Relaxed structures: Pnma BaBr2(001) on R-3c Al2O3(11-23)

2 cells of BaBr2(001) on 2 of Al2O3(11-23), with [010] along [01-1-1]; the film is strained by +4.2% and −4.4% in the plane and +0.2% along its normal. The learned potential PET-MAD placed the film on the substrate, for up to three pairs of terminations. DFT then relaxed up to 6 Å on each side of the interface, with the rest of the substrate held and the rest of the film rigid, and the same atoms of each slab alone.

The interface (64 Al, 16 Ba, 32 Br and 96 O atoms), relaxed in r2SCAN+rVV10:
208
Lattice="5.1145 0 0 -0.7048 15.8492 0 0 0 50.4" pbc="T T F"
Al 4.416 0.338 7.253
O 2.74 0.616 7.263
Al 1.506 8.262 7.253
O -0.17 8.541 7.263
O 3.431 3.357 7.423
O 4.097 5.739 7.448
O 0.522 11.281 7.423
O 1.187 13.664 7.448
O 1.076 3.881 7.534
O 3.28 11.805 7.534
Al 2.481 4.957 7.607
Al -0.429 12.882 7.607
Al 2.046 2.3 7.748
O 1.599 6.601 7.68
Al 4.251 10.224 7.748
O 3.804 14.526 7.68
O 0.41 1.463 7.76
O 2.614 9.388 7.76
Al 4.71 4.222 8.438
Al 1.8 12.147 8.438
Al 4.776 6.993 8.461
Al 1.866 14.917 8.461
O 2.776 4.918 9.431
O -0.134 12.842 9.431
Al 0.255 1.388 9.621
O 2.009 2.165 9.59
O 3.492 7.645 9.569
Al 2.459 9.313 9.621
O 4.213 10.089 9.59
O 0.582 15.57 9.569
O 3.901 0.231 9.694
O 0.283 5.72 9.735
O 0.991 8.155 9.694
O 2.488 13.644 9.735
Al 2.025 6.515 9.814
Al 4.23 14.44 9.814
O 4.568 3.009 9.908
O 1.658 10.933 9.908
Al 2.791 3.528 10.576
Al -0.119 11.452 10.576
Al 2.469 0.737 10.805
Al 4.674 8.662 10.805
O 0.639 1.24 11.47
O 2.844 9.165 11.47
O 1.324 4.016 11.628
Al 0.209 5.634 11.628
O 1.999 6.443 11.628
O 3.529 11.941 11.628
Al 2.414 13.559 11.628
O 4.204 14.368 11.628
O 3.206 2.07 11.862
Al -0.119 2.879 11.861
O 3.881 4.497 11.862
O 0.296 9.994 11.862
Al 2.086 10.804 11.861
O 0.971 12.421 11.862
O 4.556 7.27 12.031
O 1.647 15.195 12.031
Al 2.766 7.768 12.669
Al -0.143 15.693 12.669
Al 2.439 5.013 12.901
Al -0.471 12.938 12.901
O 0.649 5.512 13.539
O 2.853 13.436 13.539
O 4.233 0.361 13.708
Al 3.119 1.978 13.709
O 4.909 2.788 13.708
O 1.324 8.285 13.708
Al 0.209 9.903 13.709
O 1.999 10.712 13.708
O 1.676 0.841 13.942
O 3.206 6.339 13.942
Al -0.119 7.148 13.941
O 3.881 8.766 13.942
O 0.296 14.263 13.942
Al 2.086 15.073 13.941
O 2.352 3.615 14.111
O 4.556 11.539 14.111
Al 0.561 4.113 14.749
Al 2.766 12.037 14.749
Al 0.234 1.358 14.982
Al 2.439 9.283 14.982
O 3.558 1.856 15.62
O 0.649 9.781 15.62
O 4.233 4.63 15.789
Al 3.119 6.247 15.79
O -0.206 7.057 15.789
O 1.324 12.554 15.789
Al 0.209 14.172 15.79
O 1.999 14.981 15.789
O 1.001 2.683 16.023
Al 2.791 3.493 16.022
O 1.676 5.11 16.023
O 3.206 10.608 16.023
Al -0.119 11.417 16.022
O 3.881 13.035 16.023
O 2.351 7.884 16.192
O -0.558 15.808 16.192
Al 3.471 0.457 16.83
Al 0.561 8.382 16.83
Al 0.234 5.627 17.062
Al 2.439 13.552 17.062
O 3.558 6.125 17.7
O 0.649 14.05 17.7
O 2.029 0.974 17.869
Al 0.914 2.592 17.87
O 2.704 3.401 17.869
O 4.234 8.899 17.869
Al 3.119 10.516 17.87
O -0.206 11.326 17.869
O 4.589 1.454 18.102
O 1.019 6.945 18.086
Al 2.805 7.771 18.124
O 1.683 9.38 18.102
O 3.225 14.869 18.086
Al -0.107 15.696 18.122
O 0.142 4.222 18.275
O 2.354 12.147 18.274
Al 3.456 4.728 18.922
Al 0.56 12.65 18.922
Al 3.13 1.958 19.144
Al 0.232 9.891 19.143
O 1.337 2.457 19.823
O 3.566 10.386 19.83
Al 0.958 6.822 19.901
Al 3.166 14.752 19.903
O 2.01 5.237 19.959
O 2.719 7.685 19.993
O 4.23 13.169 19.958
O -0.197 15.612 19.995
O 3.895 3.273 20.187
Al 0.551 4.086 20.183
O 4.596 5.73 20.176
O 1.015 11.197 20.192
Al 2.778 12.016 20.187
O 1.698 13.656 20.169
O 3.088 0.526 20.27
O 0.188 8.459 20.271
Al 1.179 1.162 21.148
Al 3.434 9.076 21.143
Al 3.237 6.293 21.284
Al 0.337 14.214 21.266
O 1.397 6.748 21.927
O 3.584 14.671 21.938
Al 3.415 0.441 22.039
O 0.367 4.016 22.028
Al 0.566 8.374 22.032
O 2.625 11.954 22.037
Al 3.812 3.199 22.056
Al 0.975 11.122 22.07
O 4.841 1.516 22.207
O 1.999 9.435 22.206
O 2.439 2.006 22.308
O 4.015 7.591 22.294
O -0.399 9.936 22.33
O 1.065 15.512 22.304
O 3.026 4.833 22.426
O 0.17 12.752 22.398
Al 1.353 5.185 22.798
Al 3.628 13.11 22.807
Ba 1.021 1.136 24.541
Ba 3.511 9.075 24.548
Br 3.553 3.026 25.035
Br 0.749 5.843 24.963
Br 1.058 10.981 25.012
Br 3.574 13.809 25.052
Br 2.602 0.081 27.203
Br 2.186 7.907 27.262
Ba 2.903 4.833 27.68
Ba 1.521 12.825 27.701
Br 0.328 2.849 28.144
Br 4.126 10.848 28.07
Br -0.289 6.725 29.73
Br -0.641 14.649 29.73
Ba 2.552 0.945 30.327
Ba 2.2 8.869 30.327
Br 2.386 4.145 30.776
Br 2.034 12.07 30.776
Br -0.04 1.825 32.163
Br -0.392 9.75 32.163
Ba -0.206 5.028 32.607
Ba -0.558 12.953 32.607
Br 2.285 7.171 33.202
Br 1.932 15.095 33.202
Br 2.457 3.215 34.705
Br 2.105 11.139 34.705
Ba -0.032 1.073 35.304
Ba -0.384 8.997 35.304
Br -0.218 5.795 35.744
Br -0.57 13.719 35.744
Br 2.56 0.189 37.131
Br 2.208 8.113 37.131
Ba 2.374 4.914 37.579
Ba 2.021 12.839 37.579
Br -0.117 2.769 38.174
Br -0.469 10.694 38.174
Br -0.263 6.733 39.641
Br -0.615 14.658 39.641
Ba 2.612 0.885 40.408
Ba 2.259 8.81 40.408
Br 2.4 4.058 40.66
Br 2.047 11.982 40.66
Br 0 1.788 42.331
Ba -0.179 5.005 42.331
Br -0.352 9.713 42.331
Ba -0.531 12.929 42.331
Br 2.346 6.779 43.162
Br 1.994 14.704 43.162

The strained slab of Pnma BaBr2(001) alone (16 Ba and 32 Br atoms), relaxed in r2SCAN+rVV10:
48
Lattice="5.1145 0 0 -0.7048 15.8492 0 0 0 32" pbc="T T F"
Br 2.559 2.804 6.79
Br 2.207 10.727 6.796
Ba 0.025 1.027 7.621
Br -0.133 5.736 7.617
Ba -0.328 8.95 7.626
Br -0.487 13.662 7.613
Br 2.606 0.086 9.295
Br 2.252 8.001 9.295
Ba 2.483 4.828 9.536
Ba 2.13 12.757 9.537
Br -0.049 2.751 10.31
Br -0.397 10.678 10.305
Br -0.287 6.722 11.778
Br -0.639 14.647 11.778
Ba 2.554 0.942 12.375
Ba 2.202 8.867 12.375
Br 2.389 4.142 12.823
Br 2.036 12.067 12.823
Br -0.038 1.823 14.211
Br -0.39 9.747 14.211
Ba -0.204 5.025 14.655
Ba -0.556 12.95 14.655
Br 2.287 7.168 15.25
Br 1.934 15.093 15.25
Br 2.459 3.212 16.753
Br 2.107 11.137 16.753
Ba -0.03 1.07 17.352
Ba -0.382 8.995 17.352
Br -0.216 5.792 17.792
Br -0.568 13.716 17.792
Br 2.562 0.186 19.179
Br 2.21 8.111 19.179
Ba 2.376 4.911 19.627
Ba 2.023 12.836 19.627
Br -0.115 2.766 20.221
Br -0.467 10.691 20.221
Br -0.261 6.73 21.688
Br -0.613 14.655 21.688
Ba 2.614 0.883 22.456
Ba 2.261 8.807 22.456
Br 2.402 4.055 22.708
Br 2.049 11.98 22.708
Br 0.002 1.785 24.379
Ba -0.177 5.002 24.379
Br -0.35 9.71 24.379
Ba -0.529 12.927 24.379
Br 2.348 6.777 25.21
Br 1.996 14.701 25.21
